Relaxed surfaces of Fe3NiSi (P213)

Miller indices refer to the conventional cell with roughly a = 6.1 Å. A slab's termination, or an adsorbate's site, needn't be the most stable one. Unless it was free, the lattice is the bulk crystal's, which may come from another functional.

A (111) slab (36 Fe, 12 Ni and 12 Si atoms, net moment 93.5 μB), relaxed in RPBE with the first 40 atoms held:
60
Lattice="8.7424 0 0 4.3712 7.5711 0 0 0 24.3043" pbc="T T F"
Fe 1.473 0.205 5.953
Fe 7.828 1.173 5.953
Fe 3.812 6.193 5.953
Fe 5.447 1.582 6.564
Fe 3.018 2.063 6.564
Fe 4.649 3.926 6.564
Ni 7.115 3.433 6.899
Ni 10.954 4.445 6.899
Ni 8.158 7.264 6.899
Si 8.742 5.047 7.355
Fe 9.43 2.52 7.508
Fe 6.21 5.716 7.508
Fe 10.587 6.906 7.508
Ni 0 0 7.914
Si 2.19 0.596 8.34
Si 7.131 1.598 8.34
Si 3.793 5.377 8.34
Fe 4.742 1.064 8.846
Fe 2.922 2.933 8.846
Fe 5.45 3.575 8.846
Fe 7.996 3.767 9.389
Fe 10.225 5.041 9.389
Fe 8.006 6.334 9.389
Fe 9.075 1.47 9.994
Fe 5.478 6.548 9.994
Fe 11.675 7.124 9.994
Ni 2.76 0.93 10.514
Ni 6.557 1.925 10.514
Ni 3.797 4.716 10.514
Si 4.371 2.524 10.948
Fe 10.557 3.188 11.196
Fe 6.224 4.405 11.196
Fe 9.445 7.549 11.196
Ni 8.742 5.047 11.452
Si 8.177 2.85 11.872
Si 10.928 5.656 11.872
Si 7.123 6.636 11.872
Fe 7.293 0.409 12.415
Fe 1.079 1.051 12.415
Fe 4.742 6.111 12.415
Fe 3.665 1.225 12.985
Fe 5.849 2.561 12.985
Fe 3.599 3.785 12.985
Fe 9.862 4.015 13.518
Fe 7.288 4.594 13.518
Fe 9.077 6.533 13.518
Ni 8.174 2.172 14.128
Ni 11.517 5.994 14.128
Ni 6.536 6.977 14.128
Si 0 0 14.464
Fe 6.117 0.736 14.611
Fe 1.95 1.906 14.611
Fe 5.047 4.929 14.611
Ni 4.371 2.524 15.18
Si 3.851 0.291 15.449
Si 6.564 3.19 15.449
Si 2.698 4.09 15.449
Fe 9.016 3.681 15.822
Fe 7.422 5.494 15.822
Fe 9.789 5.967 15.822

A (111) slab with C added as an adsorbate (1 C, 36 Fe, 12 Ni and 12 Si atoms, net moment 91.5 μB), relaxed in RPBE with the first 40 atoms held:
61
Lattice="8.7424 0 0 4.3712 7.5711 0 0 0 24.3043" pbc="T T F"
Fe 9.014 3.681 5.988
Fe 7.423 5.495 5.988
Fe 9.79 5.966 5.988
Si 3.851 0.295 6.365
Si 6.562 3.187 6.365
Si 2.701 4.089 6.365
Ni 4.371 2.524 6.647
Fe 6.118 0.733 7.188
Fe 1.947 1.906 7.188
Fe 5.049 4.932 7.188
Si 0 0 7.34
Ni 8.174 2.171 7.679
Ni 11.518 5.993 7.679
Ni 6.536 6.978 7.679
Fe 9.868 4.011 8.291
Fe 7.282 4.591 8.291
Fe 9.077 6.54 8.291
Fe 3.625 1.243 8.846
Fe 5.854 2.518 8.846
Fe 3.635 3.811 8.846
Fe 7.293 0.409 9.389
Fe 1.079 1.051 9.389
Fe 4.742 6.111 9.389
Si 8.177 2.85 9.932
Si 10.928 5.656 9.932
Si 7.123 6.636 9.932
Ni 8.742 5.047 10.353
Fe 10.557 3.188 10.608
Fe 6.224 4.405 10.608
Fe 9.445 7.549 10.608
Si 4.371 2.524 10.856
Ni 2.76 0.93 11.29
Ni 6.557 1.925 11.29
Ni 3.797 4.716 11.29
Fe 9.075 1.47 11.81
Fe 5.478 6.548 11.81
Fe 11.675 7.124 11.81
Fe 7.996 3.767 12.415
Fe 10.225 5.041 12.415
Fe 8.006 6.334 12.415
Fe 4.75 1.054 12.945
Fe 2.909 2.931 12.945
Fe 5.455 3.586 12.945
Si 2.185 0.601 13.474
Si 7.13 1.592 13.474
Si 3.799 5.378 13.474
Ni 0 0 13.874
Fe 9.42 2.526 14.293
Fe 6.22 5.722 14.293
Fe 10.588 6.895 14.294
Si 8.742 5.047 14.454
Ni 7.108 3.439 14.902
Ni 10.953 4.436 14.902
Ni 8.167 7.267 14.902
Fe 5.432 1.576 15.245
Fe 3.02 2.078 15.245
Fe 4.661 3.916 15.245
Fe 1.509 0.227 15.833
Fe 7.792 1.193 15.833
Fe 3.813 6.151 15.833
C 0 0 16.838

A (111) slab with C added as an adsorbate (1 C, 36 Fe, 12 Ni and 12 Si atoms, net moment 91.9 μB), relaxed in RPBE with the first 40 atoms held:
61
Lattice="8.7424 0 0 4.3712 7.5711 0 0 0 24.3043" pbc="T T F"
Fe 9.014 3.681 5.988
Fe 7.423 5.495 5.988
Fe 9.79 5.966 5.988
Si 3.851 0.295 6.365
Si 6.562 3.187 6.365
Si 2.701 4.089 6.365
Ni 4.371 2.524 6.647
Fe 6.118 0.733 7.188
Fe 1.947 1.906 7.188
Fe 5.049 4.932 7.188
Si 0 0 7.34
Ni 8.174 2.171 7.679
Ni 11.518 5.993 7.679
Ni 6.536 6.978 7.679
Fe 9.868 4.011 8.291
Fe 7.282 4.591 8.291
Fe 9.077 6.54 8.291
Fe 3.625 1.243 8.846
Fe 5.854 2.518 8.846
Fe 3.635 3.811 8.846
Fe 7.293 0.409 9.389
Fe 1.079 1.051 9.389
Fe 4.742 6.111 9.389
Si 8.177 2.85 9.932
Si 10.928 5.656 9.932
Si 7.123 6.636 9.932
Ni 8.742 5.047 10.353
Fe 10.557 3.188 10.608
Fe 6.224 4.405 10.608
Fe 9.445 7.549 10.608
Si 4.371 2.524 10.856
Ni 2.76 0.93 11.29
Ni 6.557 1.925 11.29
Ni 3.797 4.716 11.29
Fe 9.075 1.47 11.81
Fe 5.478 6.548 11.81
Fe 11.675 7.124 11.81
Fe 7.996 3.767 12.415
Fe 10.225 5.041 12.415
Fe 8.006 6.334 12.415
Fe 2.924 2.929 12.938
Fe 4.744 1.063 12.983
Fe 5.452 3.599 12.958
Si 2.189 0.592 13.464
Si 7.139 1.627 13.467
Si 3.785 5.388 13.489
Ni 8.742 0.017 13.886
Fe 9.47 2.539 14.246
Fe 6.178 5.734 14.294
Fe 10.509 6.816 14.257
Si 8.736 5.019 14.436
Ni 7.099 3.465 14.899
Ni 10.972 4.398 14.904
Ni 8.125 7.239 14.914
Fe 3.066 2.037 15.219
Fe 5.529 1.499 15.308
Fe 4.663 3.919 15.261
Fe 1.469 0.229 15.875
Fe 7.993 1.352 15.878
Fe 12.356 6.321 15.857
C 6.61 0.081 15.976

A (111) slab with O added as an adsorbate (36 Fe, 12 Ni, 1 O and 12 Si atoms, net moment 93.7 μB), relaxed in RPBE with the first 40 atoms held:
61
Lattice="8.7424 0 0 4.3712 7.5711 0 0 0 24.3043" pbc="T T F"
Fe 9.014 3.681 5.988
Fe 7.423 5.495 5.988
Fe 9.79 5.966 5.988
Si 3.851 0.295 6.365
Si 6.562 3.187 6.365
Si 2.701 4.089 6.365
Ni 4.371 2.524 6.647
Fe 6.118 0.733 7.188
Fe 1.947 1.906 7.188
Fe 5.049 4.932 7.188
Si 0 0 7.34
Ni 8.174 2.171 7.679
Ni 11.518 5.993 7.679
Ni 6.536 6.978 7.679
Fe 9.868 4.011 8.291
Fe 7.282 4.591 8.291
Fe 9.077 6.54 8.291
Fe 3.625 1.243 8.846
Fe 5.854 2.518 8.846
Fe 3.635 3.811 8.846
Fe 7.293 0.409 9.389
Fe 1.079 1.051 9.389
Fe 4.742 6.111 9.389
Si 8.177 2.85 9.932
Si 10.928 5.656 9.932
Si 7.123 6.636 9.932
Ni 8.742 5.047 10.353
Fe 10.557 3.188 10.608
Fe 6.224 4.405 10.608
Fe 9.445 7.549 10.608
Si 4.371 2.524 10.856
Ni 2.76 0.93 11.29
Ni 6.557 1.925 11.29
Ni 3.797 4.716 11.29
Fe 9.075 1.47 11.81
Fe 5.478 6.548 11.81
Fe 11.675 7.124 11.81
Fe 7.996 3.767 12.415
Fe 10.225 5.041 12.415
Fe 8.006 6.334 12.415
Fe 4.749 1.053 12.939
Fe 2.909 2.932 12.939
Fe 5.456 3.586 12.939
Si 2.186 0.599 13.472
Si 7.13 1.593 13.472
Si 3.798 5.379 13.472
Ni 0 0 13.893
Fe 9.431 2.54 14.275
Fe 6.227 5.705 14.274
Fe 10.57 6.897 14.275
Si 8.743 5.047 14.445
Ni 7.112 3.426 14.904
Ni 10.962 4.446 14.904
Ni 8.154 7.27 14.904
Fe 5.428 1.576 15.232
Fe 3.023 2.082 15.232
Fe 4.663 3.912 15.232
Fe 7.781 1.193 15.85
Fe 1.514 0.236 15.85
Fe 3.82 6.142 15.85
O 0 0 16.989

A (111) slab (36 Fe, 12 Ni and 12 Si atoms, net moment 93.8 μB), relaxed in RPBE with the first 40 atoms held:
60
Lattice="8.7424 0 0 4.3712 7.5711 0 0 0 24.3043" pbc="T T F"
Fe 9.014 3.681 5.988
Fe 7.423 5.495 5.988
Fe 9.79 5.966 5.988
Si 3.851 0.295 6.365
Si 6.562 3.187 6.365
Si 2.701 4.089 6.365
Ni 4.371 2.524 6.647
Fe 6.118 0.733 7.188
Fe 1.947 1.906 7.188
Fe 5.049 4.932 7.188
Si 0 0 7.34
Ni 8.174 2.171 7.679
Ni 11.518 5.993 7.679
Ni 6.536 6.978 7.679
Fe 9.868 4.011 8.291
Fe 7.282 4.591 8.291
Fe 9.077 6.54 8.291
Fe 3.625 1.243 8.846
Fe 5.854 2.518 8.846
Fe 3.635 3.811 8.846
Fe 7.293 0.409 9.389
Fe 1.079 1.051 9.389
Fe 4.742 6.111 9.389
Si 8.177 2.85 9.932
Si 10.928 5.656 9.932
Si 7.123 6.636 9.932
Ni 8.742 5.047 10.353
Fe 10.557 3.188 10.608
Fe 6.224 4.405 10.608
Fe 9.445 7.549 10.608
Si 4.371 2.524 10.856
Ni 2.76 0.93 11.29
Ni 6.557 1.925 11.29
Ni 3.797 4.716 11.29
Fe 9.075 1.47 11.81
Fe 5.478 6.548 11.81
Fe 11.675 7.124 11.81
Fe 7.996 3.767 12.415
Fe 10.225 5.041 12.415
Fe 8.006 6.334 12.415
Fe 4.748 1.052 12.949
Fe 2.908 2.934 12.949
Fe 5.458 3.586 12.949
Si 2.188 0.597 13.463
Si 7.132 1.596 13.463
Si 3.794 5.378 13.463
Ni 0 0 13.898
Fe 9.429 2.523 14.295
Fe 6.212 5.715 14.295
Fe 10.586 6.905 14.295
Si 8.742 5.047 14.45
Ni 7.114 3.432 14.905
Ni 10.956 4.445 14.905
Ni 8.158 7.266 14.905
Fe 5.445 1.583 15.236
Fe 3.019 2.064 15.236
Fe 4.649 3.924 15.236
Fe 1.477 0.207 15.854
Fe 7.825 1.175 15.854
Fe 3.812 6.189 15.854
